Relaxed structures: P63/mmc Zn(0001) on Pnma GeS(100)

8 cells of Zn(0001) on 3 of GeS(100), with [1-100] along [001]; the film is strained by +2.8% and −3.1% in the plane and +0.7% along its normal. The learned potential PET-MAD placed the film on the substrate, for up to three pairs of terminations. DFT then relaxed up to 6 Å on each side of the interface, with the rest of the substrate held and the rest of the film rigid, and the same atoms of each slab alone.

The interface (Ge30S30Zn40), relaxed in r2SCAN+rVV10:
100
Lattice="0 4.4093 0 -10.8062 0 0 0 0 50.4" pbc="T T F"
Ge -8.105 2.646 7.092
Ge -4.503 2.646 7.092
Ge -0.901 2.646 7.092
S -9.903 4.247 7.402
S -6.301 4.247 7.402
S -2.699 4.247 7.402
S -8.101 2.056 9.433
S -4.499 2.056 9.433
S -0.897 2.056 9.433
Ge -9.902 0.457 9.735
Ge -6.3 0.457 9.735
Ge -2.698 0.457 9.735
Ge -8.105 3.83 12.456
Ge -4.503 3.83 12.456
Ge -0.9 3.83 12.456
S -9.906 2.235 12.752
S -6.304 2.235 12.752
S -2.702 2.235 12.752
S -8.105 0.03 14.822
S -4.503 0.03 14.822
S -0.9 0.03 14.822
Ge -9.906 1.626 15.117
Ge -6.304 1.626 15.117
Ge -2.702 1.626 15.117
Ge -8.105 2.784 17.716
Ge -4.503 2.784 17.716
Ge -0.9 2.784 17.716
S -9.906 4.379 18.011
S -6.304 4.379 18.011
S -2.702 4.379 18.011
S -8.105 2.174 20.081
S -4.503 2.174 20.081
S -0.9 2.174 20.081
Ge -9.906 0.579 20.376
Ge -6.304 0.579 20.376
Ge -2.702 0.579 20.376
Ge -8.105 3.83 22.975
Ge -4.503 3.83 22.975
Ge -0.9 3.83 22.975
S -9.906 2.235 23.27
S -6.304 2.235 23.27
S -2.702 2.235 23.27
S -8.105 0.03 25.34
S -4.503 0.03 25.34
S -0.9 0.03 25.34
Ge -9.906 1.626 25.636
Ge -6.304 1.626 25.636
Ge -2.702 1.626 25.636
Ge -8.106 2.698 28.26
Ge -4.499 2.672 28.32
Ge -0.904 2.669 28.329
S -9.912 4.272 28.579
S -6.299 4.274 28.572
S -2.702 4.265 28.615
S -8.102 2.087 30.638
S -4.518 2.077 30.706
S -0.885 2.075 30.717
Ge -9.879 0.49 30.945
Ge -6.324 0.492 30.937
Ge -2.705 0.457 30.996
Zn -9.429 4.34 33.619
Zn -6.695 4.34 33.604
Zn -8.061 2.151 33.753
Zn -10.767 2.143 33.917
Zn -5.352 2.144 33.893
Zn -4.005 4.336 33.963
Zn -1.306 4.335 33.99
Zn -2.657 2.13 34.051
Zn -9.387 1.382 36.287
Zn -6.728 1.382 36.279
Zn -8.057 3.594 36.276
Zn -5.39 3.592 36.348
Zn -4.035 1.388 36.383
Zn -1.281 1.39 36.389
Zn -10.727 3.593 36.357
Zn -2.659 3.596 36.397
Zn -10.757 2.12 38.72
Zn -8.055 2.12 38.72
Zn -5.354 2.12 38.72
Zn -2.652 2.12 38.72
Zn -9.406 4.324 38.72
Zn -6.704 4.324 38.72
Zn -4.003 4.324 38.72
Zn -1.301 4.324 38.72
Zn -9.413 1.398 41.017
Zn -6.711 1.398 41.017
Zn -4.01 1.398 41.017
Zn -1.308 1.398 41.017
Zn -10.764 3.602 41.017
Zn -8.062 3.602 41.017
Zn -5.361 3.602 41.017
Zn -2.659 3.602 41.017
Zn -10.77 2.101 43.404
Zn -8.068 2.101 43.404
Zn -5.367 2.101 43.404
Zn -2.665 2.101 43.404
Zn -9.419 4.305 43.404
Zn -6.717 4.305 43.404
Zn -4.016 4.305 43.404
Zn -1.314 4.305 43.404

The strained slab of P63/mmc Zn(0001) alone (Zn40), relaxed in r2SCAN+rVV10:
40
Lattice="0 4.4093 0 -10.8062 0 0 0 0 22.4" pbc="T T F"
Zn -10.752 2.083 6.413
Zn -8.051 2.083 6.414
Zn -5.349 2.083 6.414
Zn -2.647 2.083 6.413
Zn -9.401 4.287 6.415
Zn -6.7 4.288 6.415
Zn -3.998 4.287 6.415
Zn -1.297 4.287 6.415
Zn -3.997 1.353 8.85
Zn -1.296 1.354 8.85
Zn -10.751 3.558 8.849
Zn -8.05 3.558 8.849
Zn -5.348 3.558 8.849
Zn -2.646 3.558 8.85
Zn -9.4 1.354 8.85
Zn -6.699 1.353 8.851
Zn -10.749 2.084 11.19
Zn -8.047 2.084 11.19
Zn -5.346 2.084 11.19
Zn -2.644 2.084 11.19
Zn -9.398 4.288 11.19
Zn -6.696 4.288 11.19
Zn -3.995 4.288 11.19
Zn -1.293 4.288 11.19
Zn -9.405 1.362 13.487
Zn -6.703 1.362 13.487
Zn -4.002 1.362 13.487
Zn -1.3 1.362 13.487
Zn -10.756 3.566 13.487
Zn -8.054 3.566 13.487
Zn -5.353 3.566 13.487
Zn -2.651 3.566 13.487
Zn -10.762 2.065 15.875
Zn -8.06 2.065 15.875
Zn -5.359 2.065 15.875
Zn -2.657 2.065 15.875
Zn -9.411 4.269 15.875
Zn -6.709 4.269 15.875
Zn -4.008 4.269 15.875
Zn -1.306 4.269 15.875
